Relaxed structures from a DFT study of the reaction Zn(CH3)2(g) + H* → ZnCH3* + CH4(g) (exchange with a surface group; the molecule's C atom bonds to the surface group's H atom, and the rest of the molecule stays on the surface) at a surface P atom on H-covered InP(001)-2×2

They can include metastable forms and reference structures, such as a clean host or a free molecule. Learned potentials proposed many of the starting structures, and made any amorphous part.

A slab (C2H22In24P32Zn), relaxed in r2SCAN+rVV10 with the first 28 atoms held:
81
Lattice="11.7716 0 0 0 11.7716 0 0 0 27.5" pbc="T T F"
H 0.703 0.703 6
H 6.588 0.703 6
H 2.24 2.24 6
H 8.126 2.24 6
H 5.183 5.183 6
H 11.069 5.183 6
H 0.703 6.588 6
H 6.588 6.588 6
H 2.24 8.126 6
H 8.126 8.126 6
H 5.183 11.069 6
H 11.069 11.069 6
P 1.472 1.472 6.929
P 7.357 1.472 6.929
P 4.414 4.414 6.929
P 10.3 4.414 6.929
P 1.472 7.357 6.929
P 7.357 7.357 6.929
P 4.414 10.3 6.929
P 10.3 10.3 6.929
In 2.943 0 8.4
In 8.829 0 8.4
In 0 2.943 8.4
In 5.886 2.943 8.4
In 2.943 5.886 8.4
In 8.829 5.886 8.4
In 0 8.829 8.4
In 5.886 8.829 8.4
P 4.467 1.45 9.881
P 10.237 1.562 9.872
P 7.45 4.348 9.862
P 1.45 4.466 9.867
P 10.352 7.338 9.883
P 4.348 7.451 9.873
P 1.563 10.235 9.866
P 7.34 10.347 9.865
In 0.029 0.019 11.143
In 5.924 5.914 11.132
In 2.999 3.011 11.216
In 8.892 8.903 11.225
In 5.937 0.025 11.479
In 8.889 3.014 11.527
In 0.046 5.911 11.487
In 3.001 8.903 11.534
P 1.5 1.504 12.542
P 7.392 7.388 12.542
P 4.469 4.486 12.58
P 10.343 10.38 12.605
P 7.412 1.507 13.05
P 10.359 4.464 13.092
P 1.515 7.402 13.063
P 4.486 10.348 13.092
In 2.9 0.267 14.254
In 0.108 2.718 14.283
In 5.717 3.058 14.251
In 3.242 5.885 14.294
In 8.801 6.18 14.272
In 6.017 8.61 14.29
In 11.567 8.936 14.281
In 9.103 11.766 14.345
P 2.251 3.725 15.441
P 6.653 5.211 15.465
P 8.167 9.576 15.467
P 0.768 11.09 15.465
P 3.815 2.158 15.734
P 10.989 0.888 15.844
P 5.095 6.775 15.829
P 9.725 8.01 15.806
H 6.493 0.506 16.229
H 7.749 1.729 16.503
H 1.948 4.016 16.792
H 6.991 4.891 16.803
H 7.828 9.884 16.804
H 1.123 10.774 16.798
C 6.922 1.184 16.974
Zn 5.612 2.445 17.701
H 7.36 0.578 17.772
H 4.467 4.654 18.2
C 4.76 3.788 18.801
H 3.851 3.382 19.254
H 5.406 4.145 19.605

A slab (C2H22In24P32Zn), relaxed in r2SCAN+rVV10 with the first 28 atoms held:
81
Lattice="11.7716 0 0 0 11.7716 0 0 0 27.5" pbc="T T F"
H 0.703 0.703 6
H 6.588 0.703 6
H 2.24 2.24 6
H 8.126 2.24 6
H 5.183 5.183 6
H 11.069 5.183 6
H 0.703 6.588 6
H 6.588 6.588 6
H 2.24 8.126 6
H 8.126 8.126 6
H 5.183 11.069 6
H 11.069 11.069 6
P 1.472 1.472 6.929
P 7.357 1.472 6.929
P 4.414 4.414 6.929
P 10.3 4.414 6.929
P 1.472 7.357 6.929
P 7.357 7.357 6.929
P 4.414 10.3 6.929
P 10.3 10.3 6.929
In 2.943 0 8.4
In 8.829 0 8.4
In 0 2.943 8.4
In 5.886 2.943 8.4
In 2.943 5.886 8.4
In 8.829 5.886 8.4
In 0 8.829 8.4
In 5.886 8.829 8.4
P 4.465 1.454 9.883
P 10.238 1.564 9.873
P 7.451 4.349 9.864
P 1.45 4.468 9.868
P 10.354 7.335 9.883
P 4.354 7.445 9.873
P 1.563 10.233 9.861
P 7.337 10.351 9.866
In 0.037 0.026 11.137
In 5.917 5.903 11.143
In 3.002 3.018 11.22
In 8.885 8.897 11.215
In 5.931 0.026 11.485
In 8.895 3.023 11.531
In 0.049 5.915 11.492
In 2.998 8.895 11.524
P 1.502 1.506 12.543
P 7.385 7.39 12.542
P 4.461 4.489 12.601
P 10.36 10.365 12.584
P 7.406 1.521 13.052
P 10.369 4.467 13.104
P 1.529 7.394 13.065
P 4.467 10.346 13.08
In 9.127 0.007 14.283
In 2.92 0.294 14.262
In 0.134 2.726 14.298
In 5.695 3.053 14.278
In 3.225 5.866 14.343
In 8.782 6.169 14.264
In 5.977 8.6 14.271
In 11.611 8.955 14.27
P 8.105 9.629 15.419
P 2.302 3.666 15.466
P 6.655 5.205 15.469
P 0.775 11.103 15.463
P 9.689 8.085 15.728
P 10.979 0.887 15.832
P 3.863 2.107 15.796
P 5.103 6.774 15.846
H 0.46 6.064 16.019
H 1.972 3.962 16.806
H 7.011 4.89 16.801
H 7.791 9.927 16.767
H 1.109 10.764 16.796
C 0.431 6.448 17.046
H 0.879 7.447 17.038
H 1.066 5.805 17.66
Zn 10.37 6.516 17.724
H 7.907 6.672 18.39
H 8.561 5.078 18.795
C 8.785 6.149 18.776
H 8.926 6.461 19.815

A slab (CH18In24P32Zn), relaxed in r2SCAN+rVV10 with the first 28 atoms held:
76
Lattice="11.7716 0 0 0 11.7716 0 0 0 27.5" pbc="T T F"
H 0.703 0.703 6
H 6.588 0.703 6
H 2.24 2.24 6
H 8.126 2.24 6
H 5.183 5.183 6
H 11.069 5.183 6
H 0.703 6.588 6
H 6.588 6.588 6
H 2.24 8.126 6
H 8.126 8.126 6
H 5.183 11.069 6
H 11.069 11.069 6
P 1.472 1.472 6.929
P 7.357 1.472 6.929
P 4.414 4.414 6.929
P 10.3 4.414 6.929
P 1.472 7.357 6.929
P 7.357 7.357 6.929
P 4.414 10.3 6.929
P 10.3 10.3 6.929
In 2.943 0 8.4
In 8.829 0 8.4
In 0 2.943 8.4
In 5.886 2.943 8.4
In 2.943 5.886 8.4
In 8.829 5.886 8.4
In 0 8.829 8.4
In 5.886 8.829 8.4
P 4.465 1.454 9.881
P 10.239 1.56 9.875
P 7.453 4.346 9.862
P 1.449 4.47 9.867
P 10.351 7.338 9.88
P 4.351 7.448 9.876
P 1.566 10.232 9.861
P 7.333 10.355 9.865
In 0.039 0.021 11.138
In 5.924 5.908 11.136
In 2.999 3.017 11.216
In 8.886 8.904 11.211
In 5.928 0.029 11.485
In 8.89 3.015 11.532
In 0.045 5.916 11.486
In 3.002 8.904 11.534
P 1.507 1.502 12.541
P 7.388 7.396 12.532
P 4.481 4.473 12.587
P 10.367 10.356 12.588
P 7.405 1.51 13.061
P 10.363 4.469 13.091
P 1.516 7.401 13.064
P 4.472 10.358 13.094
In 2.914 0.303 14.278
In 0.117 2.723 14.274
In 5.706 3.058 14.289
In 3.238 5.872 14.288
In 8.777 6.171 14.258
In 6.006 8.616 14.271
In 11.573 8.931 14.295
In 9.127 11.759 14.288
P 2.274 3.702 15.44
P 8.158 9.588 15.441
P 6.696 5.173 15.499
P 0.765 11.097 15.463
P 10.977 0.892 15.823
P 3.838 2.146 15.802
P 5.115 6.763 15.807
P 9.706 8.013 15.798
H 1.936 4.029 16.775
H 7.815 9.912 16.775
H 1.101 10.78 16.801
Zn 6.935 5.225 17.72
C 7.146 5.349 19.617
H 7.904 6.096 19.859
H 7.461 4.392 20.035
H 6.208 5.646 20.088
